Relaxed surfaces of As3Al3ZnI2 (C2221)

Miller indices refer to the conventional cell with roughly a = 5.7 Å, b = 30.0 Å, c = 5.7 Å. A slab's termination, or an adsorbate's site, needn't be the most stable one. Unless it was free, the lattice is the bulk crystal's, which may come from another functional.

A (010) slab (6 Al, 6 As, 4 I and 2 Zn atoms), relaxed in r2SCAN+rVV10:
18
Lattice="5.7232 0 0 0 5.7217 0 0 0 25.9769" pbc="T T F"
I 4.263 2.893 7.14
I 1.46 5.69 7.14
Zn 0 1.43 8.917
Al 2.862 4.291 8.857
As 1.441 2.865 10.185
As 4.282 5.718 10.185
Al 2.862 1.43 11.597
Al 0 4.291 11.578
As 1.416 0 12.988
As 4.308 2.861 12.988
Al 0 1.43 14.399
Al 2.862 4.291 14.38
As 4.282 0.004 15.792
As 1.441 2.857 15.792
Al 2.862 1.43 17.119
Zn 0 4.291 17.06
I 1.46 0.032 18.837
I 4.263 2.829 18.837

A (010) slab (12 Al, 12 As, 8 I and 4 Zn atoms), relaxed in r2SCAN+rVV10 with the first 20 atoms held:
36
Lattice="5.7232 0 0 0 5.7217 0 0 0 40.8007" pbc="T T F"
As 1.416 0 12.988
As 4.308 2.861 12.988
Al 0 1.43 14.399
Al 2.862 4.291 14.38
As 4.282 0.004 15.792
As 1.441 2.857 15.792
Al 2.862 1.43 17.119
Zn 0 4.291 17.06
I 1.46 0.032 18.837
I 4.263 2.829 18.837
I 1.402 2.893 21.964
I 4.321 5.69 21.964
Zn 2.862 1.43 23.741
Al 0 4.291 23.681
As 4.303 2.865 25.009
As 1.42 5.718 25.009
Al 0 1.43 26.421
Al 2.862 4.291 26.402
As 4.277 0 27.812
As 1.446 2.861 27.812
I 4.263 2.893 7.14
I 1.46 5.69 7.14
Zn 0 1.43 8.917
Al 2.862 4.291 8.857
As 1.441 2.865 10.185
As 4.282 5.718 10.185
Al 2.862 1.43 11.597
Al 0 4.291 11.578
Al 2.862 1.43 29.222
Al 0 4.291 29.203
As 1.42 0.004 30.616
As 4.303 2.857 30.616
Al 0 1.43 31.943
Zn 2.862 4.291 31.884
I 4.321 0.032 33.661
I 1.402 2.829 33.661
